Relaxed structures from a DFT study of these cases:
- the reaction O-H* + HfCl4 → O-HfCl3* + HCl on Cu2O(100) with 5.6 bridging OH per nm² (a model of copper's native oxide)
- the reaction HfCl4 → HfCl3* + Cl* (with one of the surface's OH pulled off it and onto the Hf) on Cu2O(100) with 5.6 bridging OH per nm² (a model of copper's native oxide)
- HfCl4 adsorbed on Cu2O(100) with 5.6 bridging OH per nm² (a model of copper's native oxide)

They can include metastable forms and reference structures, such as a clean host or a free molecule. Learned potentials proposed many of the starting structures, and made any amorphous part.

A slab (Cl4Cu64H16HfO40), relaxed in r2SCAN+rVV10 with the first 56 atoms held:
125
Lattice="11.9648 0 0 0 11.9648 0 0 0 27.5" pbc="T T F"
H 2.984 0.804 6.008
H 8.967 0.816 6.012
H 5.975 3.802 6.002
H 11.955 3.81 6.005
H 2.991 6.791 6.003
H 8.97 6.787 6
H -0.001 9.783 6.015
H 5.982 9.79 6.003
O 5.976 2.989 6.521
O 11.957 2.994 6.521
O 2.989 5.976 6.522
O 8.971 5.975 6.521
O 5.98 8.975 6.521
O 11.962 8.967 6.53
O 2.984 11.954 6.526
O 8.966 11.963 6.525
Cu 1.565 0.014 7.71
Cu 4.402 0.014 7.711
Cu 7.549 0.019 7.712
Cu 10.384 0.017 7.71
Cu 1.411 3.013 7.706
Cu 4.558 3.011 7.706
Cu 7.394 3.013 7.707
Cu 10.54 3.014 7.707
Cu 1.57 6.001 7.706
Cu 4.406 5.999 7.708
Cu 7.552 5.999 7.706
Cu 10.388 6.001 7.708
Cu 1.416 8.988 7.714
Cu 4.563 8.997 7.706
Cu 7.397 8.995 7.708
Cu 10.542 8.988 7.713
O 5.975 0.001 8.656
O 2.984 2.988 8.651
O 8.967 2.99 8.653
O 5.98 5.982 8.652
O 11.962 5.983 8.652
O 2.992 8.972 8.655
O 8.968 8.971 8.656
O 11.957 11.963 8.655
Cu 2.983 1.487 9.714
Cu 5.978 1.505 9.71
Cu 8.969 1.488 9.714
Cu 11.958 1.503 9.708
Cu 2.985 4.491 9.708
Cu 5.98 4.481 9.716
Cu 8.97 4.493 9.71
Cu 11.96 4.482 9.714
Cu 2.989 7.469 9.715
Cu 5.978 7.486 9.708
Cu 8.969 7.469 9.718
Cu 11.961 7.485 9.71
Cu 2.986 10.476 9.71
Cu 5.977 10.464 9.718
Cu 8.969 10.476 9.71
Cu 11.958 10.46 9.715
O 5.966 2.991 10.791
O 11.959 2.987 10.78
O 2.971 5.98 10.785
O 8.965 5.978 10.794
O 5.866 8.97 10.79
O 11.961 8.97 10.795
O 2.99 11.963 10.796
O 9.097 11.961 10.783
Cu 4.514 0.003 11.833
Cu 7.48 2.999 11.84
Cu 10.468 2.987 11.849
Cu 7.395 8.947 11.808
Cu 10.448 8.94 11.842
Cu 7.571 11.961 11.799
Cu 1.47 2.973 11.87
Cu 4.467 3.015 11.86
Cu 1.481 5.981 11.856
Cu 4.447 5.972 11.876
Cu 7.457 5.97 11.854
Cu 10.461 5.973 11.87
Cu 4.381 9 11.892
Cu 10.574 11.933 11.893
Cu 1.403 9.011 11.977
Cu 1.569 11.944 11.963
O 6.063 0.009 12.839
O 8.909 8.926 12.848
O 2.965 2.992 12.928
O 8.976 2.994 12.913
O 0 5.999 12.931
O 5.954 5.962 12.921
O 2.914 9.096 13.013
O 0.075 11.855 13.021
Cu 3.341 1.437 13.83
Cu 8.958 1.41 13.847
Cu 6.147 1.598 13.779
Cu 11.855 4.408 13.843
Cu 8.854 7.367 13.83
Cu 11.816 7.653 13.794
Cu 11.637 10.214 13.838
Cu 6.05 10.385 13.778
Cu 8.887 10.501 13.806
Cu 11.816 1.503 13.868
Cu 6.028 4.4 13.877
Cu 2.874 4.569 13.865
Cu 8.933 4.563 13.871
Cu 2.86 7.493 13.9
Cu 5.955 7.534 13.861
Cu 3.313 10.67 13.912
O 6.035 2.959 15.028
O 11.637 2.967 14.971
O 2.709 6.018 14.991
O 8.791 5.978 15.05
O 5.862 8.992 14.979
O 8.798 11.925 14.983
O 3.833 0.13 15.113
H 4.8 0.162 15.213
Cl 11.31 8.866 15.53
H 0.373 2.935 15.641
H 6.81 2.978 15.604
H 9.55 6.015 15.644
H 9.509 11.894 15.634
H 3.38 6.011 15.683
H 6.548 8.999 15.657
O 1.851 10.673 15.972
H 1.14 10.043 16.153
Cl 2.309 2.289 16.788
Hf 2.807 11.931 17.083
Cl 4.967 11.326 17.811
Cl 1.598 11.57 19.056

A slab (Cu64H16O40), relaxed in r2SCAN+rVV10 with the first 56 atoms held:
120
Lattice="11.9648 0 0 0 11.9648 0 0 0 27.5" pbc="T T F"
H 2.984 0.804 6.008
H 8.967 0.816 6.012
H 5.975 3.802 6.002
H 11.955 3.81 6.005
H 2.991 6.791 6.003
H 8.97 6.787 6
H -0.001 9.783 6.015
H 5.982 9.79 6.003
O 5.976 2.989 6.521
O 11.957 2.994 6.521
O 2.989 5.976 6.522
O 8.971 5.975 6.521
O 5.98 8.975 6.521
O 11.962 8.967 6.53
O 2.984 11.954 6.526
O 8.966 11.963 6.525
Cu 1.565 0.014 7.71
Cu 4.402 0.014 7.711
Cu 7.549 0.019 7.712
Cu 10.384 0.017 7.71
Cu 1.411 3.013 7.706
Cu 4.558 3.011 7.706
Cu 7.394 3.013 7.707
Cu 10.54 3.014 7.707
Cu 1.57 6.001 7.706
Cu 4.406 5.999 7.708
Cu 7.552 5.999 7.706
Cu 10.388 6.001 7.708
Cu 1.416 8.988 7.714
Cu 4.563 8.997 7.706
Cu 7.397 8.995 7.708
Cu 10.542 8.988 7.713
O 5.975 0.001 8.656
O 2.984 2.988 8.651
O 8.967 2.99 8.653
O 5.98 5.982 8.652
O 11.962 5.983 8.652
O 2.992 8.972 8.655
O 8.968 8.971 8.656
O 11.957 11.963 8.655
Cu 2.983 1.487 9.714
Cu 5.978 1.505 9.71
Cu 8.969 1.488 9.714
Cu 11.958 1.503 9.708
Cu 2.985 4.491 9.708
Cu 5.98 4.481 9.716
Cu 8.97 4.493 9.71
Cu 11.96 4.482 9.714
Cu 2.989 7.469 9.715
Cu 5.978 7.486 9.708
Cu 8.969 7.469 9.718
Cu 11.961 7.485 9.71
Cu 2.986 10.476 9.71
Cu 5.977 10.464 9.718
Cu 8.969 10.476 9.71
Cu 11.958 10.46 9.715
O 5.986 2.99 10.789
O 11.961 2.99 10.786
O 2.992 5.977 10.789
O 8.979 5.978 10.792
O 5.953 8.971 10.792
O 11.949 8.97 10.795
O 2.993 11.961 10.791
O 8.981 11.962 10.79
Cu 1.491 2.985 11.852
Cu 4.495 2.988 11.86
Cu 7.479 2.985 11.859
Cu 10.478 2.984 11.869
Cu 1.508 5.98 11.873
Cu 4.49 5.973 11.857
Cu 7.489 5.979 11.867
Cu 10.474 5.97 11.864
Cu 1.461 8.967 11.889
Cu 4.457 8.97 11.866
Cu 7.441 8.966 11.871
Cu 10.443 8.965 11.854
Cu 1.51 11.956 11.875
Cu 4.492 11.961 11.859
Cu 7.494 11.956 11.868
Cu 10.476 11.963 11.862
O 2.991 2.986 12.911
O 8.976 2.981 12.925
O 0.009 5.974 12.932
O 5.989 5.973 12.925
O 2.961 8.97 12.948
O 8.942 8.964 12.926
O 0.01 11.96 12.931
O 5.993 11.963 12.925
Cu 3.025 1.418 13.861
Cu 8.994 1.408 13.869
Cu 0.024 1.569 13.875
Cu 6.005 1.57 13.873
Cu 0.033 4.403 13.879
Cu 6.01 4.401 13.872
Cu 3.014 4.556 13.86
Cu 8.981 4.554 13.869
Cu 3.035 7.392 13.887
Cu 8.985 7.39 13.875
Cu 5.946 7.547 13.87
Cu 11.89 7.549 13.872
Cu 5.949 10.39 13.871
Cu 11.896 10.386 13.872
Cu 3.03 10.546 13.889
Cu 8.987 10.537 13.874
O 3.026 0.012 15.059
O 0.001 2.985 15.063
O 5.97 2.986 15.061
O 3.028 5.962 15.057
O 8.961 5.968 15.057
O 5.961 8.968 15.051
O 11.857 8.968 15.055
O 8.976 11.959 15.056
H 11.012 8.972 15.522
H 3.849 0.039 15.563
H 9.791 0.01 15.573
H 0.81 2.98 15.589
H 6.775 2.984 15.594
H 3.853 5.925 15.557
H 9.773 5.947 15.578
H 5.145 8.968 15.566

A slab (Cl3Cu64H15HfO40), relaxed in r2SCAN+rVV10 with the first 56 atoms held:
123
Lattice="11.9648 0 0 0 11.9648 0 0 0 27.5" pbc="T T F"
H 2.984 0.804 6.008
H 8.967 0.816 6.012
H 5.975 3.802 6.002
H 11.955 3.81 6.005
H 2.991 6.791 6.003
H 8.97 6.787 6
H -0.001 9.783 6.015
H 5.982 9.79 6.003
O 5.976 2.989 6.521
O 11.957 2.994 6.521
O 2.989 5.976 6.522
O 8.971 5.975 6.521
O 5.98 8.975 6.521
O 11.962 8.967 6.53
O 2.984 11.954 6.526
O 8.966 11.963 6.525
Cu 1.565 0.014 7.71
Cu 4.402 0.014 7.711
Cu 7.549 0.019 7.712
Cu 10.384 0.017 7.71
Cu 1.411 3.013 7.706
Cu 4.558 3.011 7.706
Cu 7.394 3.013 7.707
Cu 10.54 3.014 7.707
Cu 1.57 6.001 7.706
Cu 4.406 5.999 7.708
Cu 7.552 5.999 7.706
Cu 10.388 6.001 7.708
Cu 1.416 8.988 7.714
Cu 4.563 8.997 7.706
Cu 7.397 8.995 7.708
Cu 10.542 8.988 7.713
O 5.975 0.001 8.656
O 2.984 2.988 8.651
O 8.967 2.99 8.653
O 5.98 5.982 8.652
O 11.962 5.983 8.652
O 2.992 8.972 8.655
O 8.968 8.971 8.656
O 11.957 11.963 8.655
Cu 2.983 1.487 9.714
Cu 5.978 1.505 9.71
Cu 8.969 1.488 9.714
Cu 11.958 1.503 9.708
Cu 2.985 4.491 9.708
Cu 5.98 4.481 9.716
Cu 8.97 4.493 9.71
Cu 11.96 4.482 9.714
Cu 2.989 7.469 9.715
Cu 5.978 7.486 9.708
Cu 8.969 7.469 9.718
Cu 11.961 7.485 9.71
Cu 2.986 10.476 9.71
Cu 5.977 10.464 9.718
Cu 8.969 10.476 9.71
Cu 11.958 10.46 9.715
O 2.911 0.001 10.793
O 0.039 2.985 10.787
O 5.942 2.99 10.789
O 2.971 5.98 10.787
O 8.903 5.979 10.786
O 6.066 8.97 10.782
O 11.954 8.968 10.796
O 9.011 11.961 10.799
Cu 4.425 0.011 11.839
Cu 7.49 0.005 11.84
Cu 10.494 2.947 11.83
Cu 7.451 2.959 11.84
Cu 10.405 5.949 11.836
Cu 1.445 5.953 11.813
Cu 4.546 8.997 11.807
Cu 1.51 3.026 11.894
Cu 4.473 3.038 11.894
Cu 4.433 5.984 11.898
Cu 7.412 5.965 11.864
Cu 1.494 8.989 11.853
Cu 7.537 8.985 11.889
Cu 10.512 8.971 11.935
Cu 1.436 11.908 11.901
Cu 10.47 11.889 11.928
O 3.04 9.019 12.847
O 5.955 0.013 12.856
O 8.979 2.931 12.862
O 11.91 5.94 12.876
O 2.994 3.139 12.983
O 5.93 5.95 12.953
O 9.012 9.007 12.992
O 11.947 11.765 13.033
Cu 2.895 7.367 13.674
Cu 0.047 7.624 13.67
Cu 11.838 4.364 13.831
Cu 8.895 4.5 13.811
Cu 5.954 10.426 13.833
Cu 2.929 10.587 13.823
Cu 8.925 1.397 13.866
Cu 11.895 1.429 13.89
Cu 2.878 1.55 13.88
Cu 5.946 1.553 13.854
Cu 5.976 4.378 13.899
Cu 2.744 4.698 13.928
Cu 8.891 7.404 13.871
Cu 5.947 7.537 13.868
Cu 8.895 10.566 13.948
Cu 0.219 10.194 13.997
O 2.666 0.076 14.945
O 11.702 2.914 14.969
O 8.745 5.931 14.954
O 2.505 6.142 15.036
O 6.012 8.994 14.981
O 8.774 0.031 15.101
O 5.863 2.948 15.054
O 0.281 8.747 15.27
H 9.476 5.931 15.592
H 5.251 8.998 15.581
H 3.262 0.04 15.702
H 9.511 0.059 15.723
H 6.609 2.934 15.666
H 0.4 2.955 15.669
H 11.377 8.667 15.694
Hf 1.669 7.26 16.322
Cl 3.081 9.219 16.497
Cl 11.431 6.299 16.732
Cl 2.473 6.354 18.326
